Relaxed structures: amorphous Sb42In18Te40

A learned potential made each cell by melting and quenching, and DFT then relaxed it at 0 K.

A cell of the glass, with its volume free (18 In, 42 Sb and 40 Te atoms), relaxed in r2SCAN+rVV10:
100
Lattice="14.9747 0 0 0 14.9747 0 0 0 14.9747" pbc="T T T"
Sb 6.247 2.118 0.146
Te 13.957 8.116 0.092
Sb 13.296 0.693 0.305
Te 3 1.917 0.406
Te 5.436 10.473 0.539
Te 6.322 14.302 0.504
In 7.119 5.629 0.822
Te 10.796 13.566 0.845
Sb 9.912 4.795 0.874
Sb 8.898 11.521 1.396
Sb 2.888 9.815 1.593
Sb 4.558 6.691 1.709
Sb 11.311 10.021 2.024
Te 0.358 3.928 2.247
Sb 13.256 5.924 2.446
Sb 2.966 12.632 2.384
Te 10.088 7.588 2.728
Sb 14.617 1.19 2.765
Sb 6.544 3.26 2.797
Sb 3.738 4.067 2.812
Sb 14.795 12.392 3.275
Sb 0.557 7.59 3.392
Te 9.786 2.014 3.455
In 12.007 13.2 3.502
In 5.433 12.021 3.805
Te 7.807 13.737 3.934
Te 7.333 9.794 4.058
Te 3.187 0.744 4.252
In 6.007 0.895 4.293
Sb 5.475 7.634 4.321
Sb 13.848 9.789 4.299
Te 3.317 9.499 4.412
Sb 12.225 0.938 4.459
Te 12.318 4.39 4.735
In 10.639 6.637 5.348
Te 3.729 4.965 5.63
Te 10.888 11.406 5.565
Te 8.067 5.492 5.704
In 1.179 6.403 5.98
Sb 0.6 13.196 5.989
In 9.141 2.804 6.117
Te 0.203 2.069 6.213
Sb 3.015 2.324 6.633
Te 4.567 12.686 6.628
Te 0.241 10.449 6.732
Sb 8.897 13.185 6.694
In 7.087 10.853 6.832
Te 6.448 1.988 6.891
Sb 13.923 4.885 6.995
Sb 12.952 14.039 7.025
Te 12.61 7.556 7.153
Te 5.216 8.68 7.463
Te 9.248 8.986 7.803
Sb 6.327 14.368 8.232
Te 10.451 1.577 8.308
In 7.386 6.77 8.298
Sb 12.733 11.5 8.372
Te 1.671 7.795 8.554
Sb 14.787 0.581 8.654
Te 5.369 4.897 9.239
In 1.543 3.78 9.264
Sb 3.933 0.561 9.525
In 12.859 2.491 9.622
Te 9.464 5.199 9.599
Sb 4.101 10.121 9.645
Sb 10.106 12.555 9.589
In 11.824 6.651 9.804
In 2.753 12.932 9.908
Te 6.612 11.499 10.001
Sb 3.106 6.125 10.343
Te 0.071 11.831 10.307
Sb 7.959 1.319 10.432
Sb 9.445 9.89 10.523
Te 13.925 4.946 10.645
Te 12.241 9.115 11.067
Te 1.528 1.739 11.433
Sb 13.238 13.979 11.694
Te 5.429 0.827 11.899
Sb 6.738 7.402 11.947
Sb 9.307 14.178 11.913
Sb 4.042 8.379 11.955
Te 11.881 1.727 12.201
In 8.702 3.737 12.17
Sb 0.144 7.59 12.573
Te 3.445 12.119 12.627
Sb 6.745 12.901 12.616
In 1.107 10.369 12.708
Te 6.097 4.854 13.055
Te 10.188 5.982 13.299
Sb 8.755 10.813 13.578
Sb 0.391 14.45 13.636
In 1.161 3.399 13.696
In 12.235 12.032 13.728
Te 2.149 6.077 13.933
Sb 13.282 3.312 14.212
Sb 11.463 9.249 14.193
Sb 7.352 8.528 14.543
Te 9.164 2.223 14.703
Te 14.887 11.836 14.913
In 3.459 14.077 14.878

A cell of the glass, with its volume free (18 In, 42 Sb and 40 Te atoms), relaxed in r2SCAN+rVV10:
100
Lattice="14.9452 0 0 0 14.9452 0 0 0 14.9452" pbc="T T T"
Te 3.358 5.556 0.062
Sb 10.459 11.626 0.099
Sb 14.756 6.986 0.156
Sb 4.061 1.069 0.335
Te 7.217 7.244 0.474
Sb 11.89 7.356 0.462
Te 1.713 14.303 0.456
In 4.316 8.51 0.603
Sb 11.237 2.232 1.058
Sb 8.503 14.191 1.411
Sb 3.518 12.227 1.516
Sb 5.692 5.222 1.752
Sb 8.521 2.019 2.143
Sb 8.718 9.581 2.237
Sb 1.904 9.886 2.214
In 0.089 0.922 2.324
Sb 14.614 11.747 2.435
Te 12.358 14.804 2.396
Sb 14.889 3.779 2.667
Te 2.879 3.532 2.845
Sb 6.113 10.832 2.791
Te 12.445 10.02 2.898
Te 5.137 0.927 2.97
Te 14.827 7.281 3.197
In 11.903 6.716 3.363
Te 4.702 7.295 3.645
Te 11.904 3.859 3.694
Sb 9.881 11.808 3.934
Sb 7.327 13.207 3.894
In 3.691 13.623 4.025
Te 8.279 5.271 4.114
In 2.225 6.024 4.327
Sb 9.427 7.869 4.472
Te 1.273 0.019 4.807
Sb 2.47 10.688 4.918
Te 9.464 0.864 5.329
In 11.861 14.055 5.357
Sb 2.733 2.411 5.501
Sb 5.264 10.126 5.454
Sb 14.1 12.188 5.661
Te 0.642 4.26 6.028
Sb 12.712 9.69 6.011
In 10.184 3.78 6.062
Sb 6.129 5.269 6.067
Te 1.346 8.447 6.27
Sb 9.943 10.48 6.449
Sb 5.097 12.846 6.43
Te 13.574 1.271 6.554
Te 5.936 1.417 7.035
Te 11.158 6.366 7.045
Sb 7.096 7.791 7.047
Sb 8.147 14.421 7.464
Sb 7.649 3.505 7.822
Te 10.734 12.813 7.912
In 14.17 6.532 8.058
Te 2.722 12.108 8.073
In 14.372 13.843 8.192
Sb 11.703 2.448 8.266
Te 3.683 5.071 8.269
Te 2.026 0.936 8.605
Sb 2.461 9.354 8.726
Sb 9.087 6.75 8.915
Te 12.673 9.207 9.085
Sb 5.149 8.062 9.169
Te 6.426 10.575 9.61
Sb 9.803 9.483 9.684
Sb 4.412 14.759 9.736
Te 13.514 4.002 9.793
In 5.792 4.061 9.886
In 9.059 0.586 10.011
Sb 11.905 0.047 10.072
Sb 1.826 5.474 10.408
In 1.784 2.626 10.959
Te 9.453 3.215 11.047
In 0.313 13.359 10.962
In 0.219 10.14 11.065
Sb 11.754 6.19 11.286
Te 4.746 2.022 11.584
Te 6.567 6.226 11.593
Te 12.271 12.449 11.588
Te 7.36 14.047 11.825
In 4.82 11.036 11.861
Te 3.212 13.364 12.029
Sb 12.083 2.181 12.053
Te 14.316 7.242 12.081
In 3.787 6.377 12.334
Te 9.736 8.314 12.298
Te 0.094 0.965 12.534
Sb 8.893 11.646 12.52
Te 2.934 9.099 12.663
In 8.368 5.159 13.65
Sb 12.124 9.699 13.611
Te 10.452 0.466 13.799
Sb 11.213 4.968 13.92
Te 6.568 11.113 14.144
Sb 12.607 13.42 14.242
Te 14.641 11.018 14.465
In 6.187 14.103 14.614
Te 7.065 2.843 14.773
Te 14.63 4.142 14.785

A cell of the glass, with its volume free (18 In, 42 Sb and 40 Te atoms), relaxed in r2SCAN+rVV10:
100
Lattice="14.9259 0 0 0 14.9259 0 0 0 14.9259" pbc="T T T"
Te 11.965 12.381 0.229
Te 13.647 2.525 0.314
Sb 7.746 13.786 0.304
Sb 8.254 7.492 0.42
Sb 10.004 10.32 0.377
Sb 4.554 3.768 0.454
Te 9.134 3.299 0.998
In 5.805 6.265 1.074
Te 12.565 6.534 1.137
Sb 2.792 11.429 1.224
Sb 13.681 10.185 1.316
Te 5.6 11.001 1.289
Sb 2.433 1.224 1.432
Sb 11.169 1.379 1.398
Sb 6.706 1.372 2.072
In 9.908 5.892 2.194
Sb 14.202 4.56 2.401
Te 8.825 12.033 2.419
Te 0.864 8.164 2.595
Te 0.142 14.786 2.668
Te 3.148 4.059 2.966
In 7.477 9.208 3.164
Te 4.249 0.113 3.277
Te 11.317 9.185 3.347
Sb 14.264 11.66 3.772
Te 12.184 3.35 3.921
Sb 6.387 6.08 3.944
Te 8.256 0.015 4.031
Sb 2.15 12.896 3.983
Sb 11.758 13.236 4.013
Sb 2.959 9.002 4.213
Sb 5.614 3.28 4.251
In 14.143 1.496 4.915
In 9.394 5.91 4.995
Sb 3.831 6.396 5.221
Sb 13.82 9.17 5.213
Sb 10.201 11.061 5.24
Sb 0.531 5.525 5.444
Te 4.812 11.881 5.523
Te 8.843 3.199 5.83
Sb 12.648 5.93 6.117
In 6.49 14.097 6.094
Te 1.222 2.914 6.238
Te 12.16 14.874 6.33
Sb 7.103 9.321 6.459
Te 1.483 9.435 6.702
Te 1.1 13.609 6.703
In 6.398 4.715 7.102
Sb 9.523 7.835 7.17
Te 4.964 1.188 7.414
Sb 12.178 10.349 7.359
Te 4.991 7.763 7.582
Te 8.727 13.124 7.567
In 3.094 11.93 7.921
Te 12.632 3.883 8.054
In 1.023 6.794 8.142
In 13.491 12.808 8.128
In 9.806 3.259 8.547
Sb 13.205 7.787 8.451
Sb 7.117 11.145 8.81
Te 3.11 4.771 9.175
Te 8.721 5.962 9.159
Te 14.877 1.119 9.305
Sb 4.059 14.428 9.463
Sb 4.216 10.005 9.845
Sb 6.105 3.248 9.85
Te 8.145 1.096 10.036
In 11.678 5.941 10.114
Te 0.402 11.885 10.224
Te 11.334 13.47 10.299
In 0.931 3.519 10.466
Sb 8.985 9.786 10.535
Sb 1.953 8.343 10.671
In 12.618 0.935 11.124
Sb 6.353 13.535 11.058
Sb 13.164 9.363 11.316
In 4.308 1.701 11.425
Sb 6.795 8.154 11.371
Sb 1.282 14.381 11.362
Te 11.043 3.281 11.59
Te 14.419 5.652 11.551
Sb 3.799 6.323 11.811
Te 4.2 11.762 12.092
In 12.965 12.13 12.344
Te 6.298 4.376 12.615
Te 11.264 7.655 12.578
Sb 8.516 6.267 12.739
Sb 8.319 1.894 12.831
Te 1.964 2.365 12.826
Te 8.586 11.616 13.021
Sb 0.349 8.487 13.101
Te 14.075 14.708 13.274
Sb 5.901 0.308 13.364
In 12.541 4.811 13.636
In 6.13 9.969 13.551
Sb 10.162 14.813 13.979
Sb 2.363 5.24 14.096
Te 0.564 11.139 14.066
Te 2.901 13.858 14.62
Te 3.745 7.806 14.657

A cell of the glass, with its volume free (18 In, 42 Sb and 40 Te atoms), relaxed in r2SCAN+rVV10:
100
Lattice="14.9823 0 0 0 14.9823 0 0 0 14.9823" pbc="T T T"
Sb 10.773 14.367 0.03
Te 6.752 13.198 0.492
Te 5.797 7.107 0.942
In 11.863 8.46 1.012
Sb 14.121 3.714 1.212
Sb 6.513 1.111 1.466
Te 10.517 10.913 1.487
Sb 3.769 13.244 1.536
In 1.512 1.216 1.638
Sb 7.941 5.086 1.61
Sb 14.336 12.802 1.677
Te 1.038 7.434 1.773
In 7.042 10.489 2.108
Sb 9.105 0.236 2.298
Te 10.052 2.902 2.448
In 3.012 5.399 2.42
Te 4.141 10.357 2.635
In 12.707 2.087 3.068
Te 6.011 3.543 3.143
Sb 14.439 5.54 3.44
Te 1.543 13.83 3.372
Te 11.882 6.949 3.496
Te 12.447 14.202 3.459
Te 5.236 14.631 3.624
Te 1.74 3.137 3.672
Te 13.729 10.623 3.843
Te 7.993 8.274 3.911
Sb 10.043 10.185 4.23
Sb 8.019 12.264 4.292
Te 3.988 6.487 4.823
Sb 1.254 10.203 5.048
Te 12.898 3.609 5.445
Te 9.08 1.13 5.66
Sb 5.875 11.051 5.779
In 6.818 2.976 5.872
Sb 12.517 8.407 6.029
In 13.071 12.878 5.987
Sb 0.134 1.389 6.157
Te 9.817 5.059 6.172
Sb 0.405 7.672 6.231
Te 4.328 1.971 6.71
In 3.058 4.537 6.659
Sb 2.402 14.395 6.688
In 8.689 13.653 6.957
Te 0.598 12.041 7.171
Sb 7.088 8.926 7.3
In 10.856 2.466 7.44
Te 10.791 11.646 7.427
Sb 0.407 3.923 7.648
Sb 7.333 5.271 7.569
Te 5.917 13.279 7.596
Te 13.099 0.194 7.762
Sb 11.81 6.238 7.882
Te 4.373 8.539 8.243
Sb 0.986 8.842 8.875
Sb 4.207 5.726 9.073
Te 7.798 3.173 9.368
Te 13.173 8.883 9.45
Sb 2.305 14.432 9.604
Sb 12.145 3.512 9.767
Sb 9.78 7.014 9.814
Te 7.977 10.043 9.817
Sb 4.909 0.649 9.86
Sb 1.349 2.402 9.898
Te 9.587 14.305 10.032
Sb 1.545 6.265 10.112
In 12.048 11.549 10.076
Sb 3.58 11.82 10.252
In 7.13 12.706 10.254
Te 3.84 3.11 10.979
In 5.398 8.972 11.043
Sb 9.738 4.434 11.053
Te 14.343 12.908 11.113
Sb 12.612 1.149 11.371
Te 6.707 6.485 11.492
Sb 1.22 10.674 11.554
Sb 11.732 7.913 12.028
Sb 5.018 13.609 12.028
Sb 8.383 0.966 12.099
Sb 13.768 5.295 12.206
Te 10.532 10.554 12.324
Sb 14.892 2.624 12.397
Te 2.642 7.771 12.365
In 1.583 14.625 12.884
Sb 5.531 10.638 13.406
Sb 8.613 13.353 13.375
Sb 10.801 1.844 13.478
In 5.319 5.418 13.631
In 12.969 11.959 13.872
In 0.751 6.317 14.095
Te 13.918 9.053 14.176
Te 7.436 3.549 14.272
In 12.026 4.506 14.431
Te 10.157 6.656 14.429
Te 1.649 11.838 14.354
Te 2.946 4.349 14.689
Sb 7.492 9.013 14.67
Te 3.592 0.746 14.791
Te 14.343 0.289 14.974
Sb 3.349 9.573 14.975

A cell of the glass, with its volume free (18 In, 42 Sb and 40 Te atoms), relaxed in r2SCAN+rVV10:
100
Lattice="15.0353 0 0 0 15.0353 0 0 0 15.0353" pbc="T T T"
Te 0.861 0.025 0.06
Sb 2.058 3.545 0.12
In 3.094 11.863 0.416
Te 9.379 14.591 0.353
In 6.107 5.685 0.52
Te 9.62 8.909 0.605
Te 10.311 4.58 0.657
Sb 0.377 12.46 1.164
In 13.32 1.096 1.494
Te 4.434 9.578 1.523
In 8.963 2.134 1.568
In 0.23 7.139 1.613
Sb 11.799 7.379 1.64
In 11.959 13.323 1.591
Te 3.352 5.566 1.664
Te 14.695 3.882 1.753
Te 7.108 11.674 1.981
Te 13.364 9.748 2.251
Sb 9.909 11.075 2.434
Te 3.316 1.723 2.506
Te 6.804 7.198 2.826
Sb 6.701 14.409 3.151
Sb 2.588 8.288 3.45
Sb 5.192 3.703 3.567
Sb 4.038 13.443 3.815
Sb 8.44 5.269 3.965
Te 12.338 2.875 4.116
Sb 10.711 14.382 4.321
Sb 9.584 1.981 4.362
Te 0.12 14.729 4.53
Te 10.534 7.266 4.585
Te 0.43 6.181 4.798
Sb 1.812 1.94 4.923
Sb 8.968 9.672 4.865
Sb 1.505 10.549 4.867
Sb 13.902 9.389 5.04
Sb 8.256 13.164 5.235
Te 6.301 1.746 5.33
Sb 4.744 7.841 5.357
Te 5.015 11.524 5.628
Te 12.929 11.963 5.795
Sb 4.322 5.035 6.027
Sb 3.666 0.014 6.224
Sb 12.685 4.743 6.289
In 12.663 0.598 6.493
Sb 7.209 4.59 6.596
Sb 1.337 13.254 6.717
In 10.526 10.992 6.969
Sb 2.884 9.259 7.153
Te 14.848 3.204 7.438
Sb 1.174 6.971 7.382
Te 7.646 7.358 7.549
Sb 7.938 14.926 7.489
Te 10.474 3.36 7.557
In 5.657 13.214 7.931
Sb 10.429 7.05 8.114
Sb 13.895 8.475 8.208
Te 6.98 10.709 8.607
Te 10.092 13.425 8.663
Te 0.057 14.583 8.93
Te 2.963 1.798 9.076
Sb 0.535 10.603 9.239
Te 10.736 9.522 9.503
Sb 13.185 2.306 9.595
Sb 13.359 12.425 9.669
In 3.934 4.478 9.764
In 0.935 5.076 9.807
Te 4.039 7.665 9.874
Sb 10.052 4.894 9.998
Te 3.683 12.88 10.035
Te 6.821 3.841 10.061
In 6.74 6.649 10.242
Te 12.926 5.079 10.488
Sb 8.631 11.685 10.706
In 4.986 10.328 10.76
Te 14.755 8.472 10.908
Sb 3.911 0.457 11.34
Te 7.285 14.153 11.512
Sb 10.613 2.117 11.667
Sb 0.129 2.37 11.795
Sb 1.167 14.752 12.157
Te 8.742 6.647 12.386
Sb 13.603 13.146 12.453
In 9.876 14.622 12.594
Sb 3.905 4.411 12.737
In 10.977 8.775 12.656
Te 2.325 10.471 12.945
Te 11.014 11.942 12.898
Te 6.837 10.27 13.022
Te 1.342 5.608 13.13
Sb 5.154 6.993 13.23
In 8.84 3.844 13.264
Sb 12.853 1.795 13.43
Sb 14.684 10.863 13.886
Te 13.211 7.155 14.022
In 6.921 12.879 14.246
In 12.928 4.384 14.533
Sb 2.728 7.929 14.655
Te 4.539 14.188 14.815
Te 6.654 2.892 14.963

A cell of the glass, with its volume free (18 In, 42 Sb and 40 Te atoms), relaxed in r2SCAN+rVV10:
100
Lattice="14.943 0 0 0 14.943 0 0 0 14.943" pbc="T T T"
Te 8.47 3.823 0.235
Te 9.17 8.507 0.235
Te 13.859 12.745 0.169
Sb 0.809 9.648 0.268
Te 9.283 14.157 0.329
Te 12.557 5.729 0.81
Te 2.556 7.412 0.81
In 7.196 1.267 1.161
Sb 7.847 11.719 1.218
Te 12.229 1.712 1.263
In 7.057 6.465 1.388
Te 2.717 11.36 1.674
Sb 4.346 1.226 2.149
Te 0.533 4.321 2.112
In 10.685 4.079 2.151
Te 1.227 0.067 2.518
Sb 5.755 13.359 2.548
Sb 14.423 8.525 2.594
Sb 10.625 7.994 2.717
Te 6.261 9.34 2.705
Sb 12.247 10.372 2.708
Sb 10.87 14.572 2.656
Te 4.635 5.461 3.011
In 13.981 13.082 3.21
In 14.161 1.938 3.503
Sb 2.8 3.369 3.525
Sb 8.861 1.421 3.903
Te 8.762 5.594 3.998
Sb 3.56 9.653 4.026
Te 9.449 11.85 4.153
In 6.507 3.793 4.436
Sb 8.619 9.085 4.506
Te 0.627 10.395 4.484
Sb 5.158 1.277 4.922
Te 12.075 3.714 4.899
In 4.156 12.355 4.921
Sb 7.25 14.173 4.85
Sb 12.952 14.709 5.565
Te 11.467 8.222 5.723
Sb 14.268 5.296 6.037
Sb 2.598 14.603 5.998
In 10.531 1.392 6.254
Sb 6.498 7.277 6.314
In 11.187 12.553 6.305
Te 2.195 6.933 6.356
Sb 0.76 2.797 6.503
Sb 10.32 5.806 6.734
Sb 14.89 8.885 6.835
Te 5.413 4.686 7.001
Te 6.025 11.643 7.052
Sb 0.327 13.006 7.073
Sb 4.452 9.222 7.162
Sb 9.373 9.694 7.937
Te 9.391 13.986 7.941
Te 12.874 11.075 7.996
Sb 13.571 1.567 8.069
Te 6.183 0.597 8.402
Te 1.659 10.678 8.389
Te 13.015 5.817 8.545
Te 9.905 3.12 8.553
Sb 8.23 7.168 8.575
Sb 3.372 0.255 8.777
In 7.102 3.255 8.772
Sb 1.9 3.482 9.075
Sb 1.723 6.369 9.102
Sb 0.21 14.56 9.48
Sb 4.064 12.48 9.695
Sb 11.497 9.299 9.849
Sb 8.147 11.549 9.873
Sb 11.025 0.492 9.97
Te 4.377 6.543 10.127
Sb 5.036 9.419 10.22
In 14.155 3.651 10.317
In 0.084 8.838 10.631
Te 13.01 13.212 10.941
In 6.449 13.841 10.912
Te 6.697 4.107 11.429
Te 10.23 5.903 11.391
Sb 10.414 11.307 11.6
Te 8.951 0.262 11.85
Sb 4.384 2.451 11.866
Sb 8.021 9.596 12.04
Te 2.246 12.414 12.007
Te 12.2 2.44 12.242
Sb 2.842 9.651 12.194
In 9.354 3.265 12.469
Te 0.09 5.524 12.472
Te 1.077 1.045 12.938
Sb 3.213 6.391 13.007
Te 13.028 9.131 13.313
In 13.365 14.926 13.268
Te 5.414 0.31 13.389
Te 5.969 7.15 13.565
Te 6.537 11.589 13.573
In 11.119 7.003 13.737
In 0.939 3.51 14.31
Te 3.872 3.875 14.299
Sb 4.567 9.405 14.733
In 2.695 13.987 14.758
Sb 11.563 10.983 14.899
